Relaxed structures: Fdd2 Ba3P4(010) on Fm-3m BaS(100)

3 cells of Ba3P4(010) on 7 of BaS(100), with [001] along [001]; the film is strained by +3.3% and +0.5% in the plane and −1.7% along its normal. The learned potential PET-MAD placed the film on the substrate, for up to three pairs of terminations. DFT then relaxed up to 6 Å on each side of the interface, with the rest of the substrate held and the rest of the film rigid, and the same atoms of each slab alone.

The interface (87 Ba, 60 P and 42 S atoms), relaxed in r2SCAN+rVV10:
189
Lattice="4.517 4.517 0 -18.068 13.551 0 0 0 53.76" pbc="T T F"
S 0.002 0.002 7.24
Ba -2.255 2.259 7.234
Ba 2.262 2.259 7.234
S -4.515 4.519 7.24
S 0.002 4.519 7.24
Ba -6.772 6.776 7.234
Ba -2.255 6.776 7.234
S -9.032 9.036 7.24
S -4.515 9.036 7.24
Ba -11.289 11.293 7.234
Ba -6.772 11.293 7.234
S -13.549 13.553 7.24
S -9.032 13.553 7.24
Ba -11.289 15.81 7.234
Ba 0.004 0.004 10.374
S -2.257 2.264 10.366
S 2.26 2.264 10.366
Ba -4.513 4.521 10.374
Ba 0.004 4.521 10.374
S -6.774 6.781 10.366
S -2.257 6.781 10.366
Ba -9.03 9.038 10.374
Ba -4.513 9.038 10.374
S -11.291 11.298 10.366
S -6.774 11.298 10.366
Ba -13.547 13.555 10.374
Ba -9.03 13.555 10.374
S -11.291 15.815 10.366
S 0 0 13.583
Ba -2.259 2.259 13.583
Ba 2.259 2.259 13.583
S -4.517 4.517 13.583
S 0 4.517 13.583
Ba -6.776 6.776 13.583
Ba -2.259 6.776 13.583
S -9.034 9.034 13.583
S -4.517 9.034 13.583
Ba -11.293 11.293 13.583
Ba -6.776 11.293 13.583
S -13.551 13.551 13.583
S -9.034 13.551 13.583
Ba -11.293 15.809 13.583
Ba 0 0 16.777
S -2.259 2.259 16.777
S 2.259 2.259 16.777
Ba -4.517 4.517 16.777
Ba 0 4.517 16.777
S -6.776 6.776 16.777
S -2.259 6.776 16.777
Ba -9.034 9.034 16.777
Ba -4.517 9.034 16.777
S -11.293 11.293 16.777
S -6.776 11.293 16.777
Ba -13.551 13.551 16.777
Ba -9.034 13.551 16.777
S -11.293 15.809 16.777
Ba 2.291 2.326 19.947
S -4.615 8.943 19.946
S -8.991 9.129 19.903
Ba -6.734 11.367 19.913
S -13.611 13.458 19.897
Ba -11.335 15.716 19.923
Ba -2.182 2.347 19.988
S 0.063 4.63 19.988
Ba -6.848 6.664 19.965
Ba -11.29 11.319 20.006
S -17.982 13.579 19.99
S -4.591 4.445 20.109
Ba -2.331 6.714 20.097
S -9.002 13.55 20.075
S 2.413 2.426 23.029
Ba -4.851 8.848 22.987
Ba -8.951 9.3 22.987
S -6.538 11.529 22.979
Ba -13.832 13.395 22.959
S -11.395 15.42 22.996
S -1.852 2.381 23.099
Ba 0.32 4.767 23.095
S -7.111 6.625 23.12
Ba -17.808 13.553 23.157
S -2.645 6.708 23.362
Ba -8.876 13.516 23.431
Ba -4.812 4.398 23.561
S -11.301 11.402 23.734
Ba -8.864 6.672 25.805
P 0.053 6.537 25.93
P -7.554 9.607 25.942
P -15.29 12.801 25.866
Ba -11.996 14.14 25.88
Ba -1.507 3.328 25.997
Ba -2.849 6.986 27.029
P -5.996 5.484 27.11
Ba -10.427 10.156 27.091
P -7.394 11.493 27.113
P -8.992 13.129 27.111
P -4.377 3.884 27.15
P 1.426 2.509 27.274
P -15.023 14.495 27.272
Ba -13.431 17.515 27.554
P -3.263 9.821 28.48
P -10.762 12.958 28.525
Ba -14.086 11.55 28.643
P -0.293 2.303 28.749
Ba 0.921 5.42 28.721
Ba -6.519 8.485 28.681
Ba -5.115 4.702 30.223
Ba -8.102 12.252 30.213
P -1.812 6.089 30.3
P -9.323 9.086 30.283
Ba -15.647 15.247 30.34
P -12.334 16.572 30.332
P -0.034 6.276 31.649
P -7.562 9.287 31.649
P -15.09 12.299 31.649
Ba -1.407 3.258 31.718
Ba -4.418 10.786 31.718
Ba -11.947 13.797 31.718
P 1.599 4.681 31.776
P -5.93 7.692 31.776
P -13.458 10.703 31.776
P 1.398 2.906 33.114
P -6.13 5.917 33.114
Ba -2.996 7.137 33.131
Ba -10.524 10.148 33.131
P -9.142 13.445 33.114
Ba -13.536 17.677 33.131
P -2.368 4.411 34.791
Ba 0.766 5.63 34.771
P -9.896 7.423 34.791
Ba -6.762 8.641 34.771
Ba -14.291 11.652 34.771
P -12.907 14.951 34.791
P -2.171 6.191 36.121
P -9.699 9.203 36.121
P -12.711 16.731 36.121
Ba -5.176 4.764 36.186
Ba -8.188 12.293 36.186
Ba -15.716 15.304 36.186
P 3.726 4.777 36.255
P -3.802 7.788 36.255
P -11.331 10.799 36.255
Ba -1.329 3.193 37.609
P 1.959 4.56 37.597
P -5.569 7.571 37.597
P -13.097 10.582 37.597
Ba -4.34 10.722 37.609
Ba -11.869 13.733 37.609
Ba -2.836 6.957 39.246
Ba -10.364 9.968 39.246
Ba -13.375 17.497 39.246
P -4.058 3.809 39.266
P -7.069 11.337 39.266
P -14.598 14.348 39.266
P -2.292 4.017 40.605
P -5.303 11.546 40.605
P -12.832 14.557 40.605
P -0.66 2.422 40.732
Ba 0.851 5.516 40.674
Ba -6.677 8.528 40.674
P -3.671 9.951 40.732
Ba -14.205 11.539 40.674
P -11.199 12.962 40.732
P -0.863 0.658 42.08
Ba -5.237 4.847 42.131
P -3.874 8.187 42.08
P -11.402 11.198 42.08
Ba -8.249 12.376 42.131
Ba -15.777 15.387 42.131
Ba -1.487 3.446 43.708
Ba -4.498 10.974 43.708
Ba -12.026 13.985 43.708
P -0.087 6.66 43.849
P -7.615 9.671 43.849
P -15.143 12.683 43.849
Ba -2.984 7.169 44.99
Ba -10.513 10.18 44.99
Ba -13.524 17.709 44.99
P 1.472 2.523 45.219
P -6.056 5.534 45.219
P -9.068 13.063 45.219
P -4.425 3.925 45.256
P -7.436 11.454 45.256
P -14.964 14.465 45.256
P -0.323 2.428 46.526
Ba 1.101 5.497 46.532
Ba -6.427 8.508 46.532
P -3.335 9.957 46.526
Ba -13.955 11.519 46.532
P -10.863 12.968 46.526

The strained slab of Fdd2 Ba3P4(010) alone (45 Ba and 60 P atoms), relaxed in r2SCAN+rVV10:
105
Lattice="4.517 4.517 0 -18.068 13.551 0 0 0 34.56" pbc="T T F"
Ba -1.452 3.533 6.911
Ba -4.464 11.061 6.911
Ba -11.992 14.073 6.911
P -0.029 6.617 6.955
P -7.558 9.629 6.955
P -15.087 12.64 6.956
P 1.519 2.528 8.232
P -6.009 5.539 8.232
P -9.02 13.068 8.232
P -4.418 3.887 8.275
P -7.43 11.415 8.275
P -14.958 14.427 8.275
Ba -2.806 6.984 8.473
Ba -10.334 9.995 8.473
Ba -13.346 17.523 8.473
P -0.286 2.367 9.612
P -3.297 9.896 9.612
P -10.825 12.907 9.612
Ba 0.985 5.473 9.756
Ba -6.544 8.484 9.756
Ba -14.072 11.496 9.756
Ba -5.131 4.718 11.34
Ba -8.142 12.246 11.341
Ba -15.67 15.257 11.341
P -1.809 6.061 11.405
P -9.337 9.072 11.405
P -12.348 16.601 11.405
P -0.041 6.277 12.739
P -7.569 9.288 12.739
P -15.098 12.3 12.739
Ba -1.414 3.259 12.808
Ba -4.426 10.787 12.808
Ba -11.954 13.798 12.808
P 1.591 4.682 12.866
P -5.937 7.693 12.866
P -13.465 10.704 12.866
P 1.391 2.906 14.203
P -6.138 5.918 14.203
Ba -3.003 7.138 14.221
Ba -10.532 10.149 14.221
P -9.149 13.446 14.203
Ba -13.543 17.678 14.221
P -2.375 4.412 15.881
Ba 0.759 5.63 15.861
Ba -6.77 8.642 15.861
Ba -14.298 11.653 15.861
P -5.386 11.941 15.881
P -12.915 14.952 15.881
P -2.178 6.192 17.211
P -9.707 9.204 17.211
P -12.718 16.732 17.211
Ba -5.184 4.765 17.276
P 3.719 4.777 17.345
P -3.81 7.789 17.345
P -11.338 10.8 17.345
Ba -8.195 12.294 17.276
Ba -15.723 15.305 17.276
Ba -1.336 3.194 18.699
P 1.952 4.561 18.686
P -5.576 7.572 18.686
P -13.104 10.583 18.686
Ba -4.348 10.723 18.699
Ba -11.876 13.734 18.699
Ba -2.843 6.958 20.336
Ba -10.371 9.969 20.336
Ba -13.383 17.497 20.336
P -4.065 3.809 20.355
P -7.077 11.338 20.355
P -14.605 14.349 20.355
P -2.299 4.018 21.695
P -5.311 11.547 21.695
P -12.839 14.558 21.695
P -0.667 2.423 21.822
Ba 0.844 5.517 21.764
Ba -6.684 8.529 21.764
P -3.678 9.951 21.822
Ba -14.213 11.54 21.764
P -11.207 12.963 21.822
P -0.87 0.659 23.169
Ba -5.245 4.848 23.221
P -3.881 8.188 23.169
P -11.41 11.199 23.169
Ba -8.256 12.376 23.221
Ba -15.784 15.388 23.221
Ba -1.494 3.446 24.798
Ba -4.505 10.975 24.798
Ba -12.034 13.986 24.798
P -0.094 6.661 24.939
P -7.622 9.672 24.939
P -15.151 12.684 24.939
Ba -2.992 7.17 26.079
Ba -10.52 10.181 26.079
Ba -13.531 17.71 26.079
P 1.465 2.524 26.309
P -4.432 3.926 26.346
P -6.064 5.535 26.309
P -7.443 11.454 26.346
P -9.075 13.064 26.309
P -14.972 14.466 26.346
P -0.331 2.429 27.616
Ba 1.094 5.497 27.622
Ba -6.434 8.509 27.622
P -3.342 9.958 27.616
Ba -13.963 11.52 27.622
P -10.87 12.969 27.616
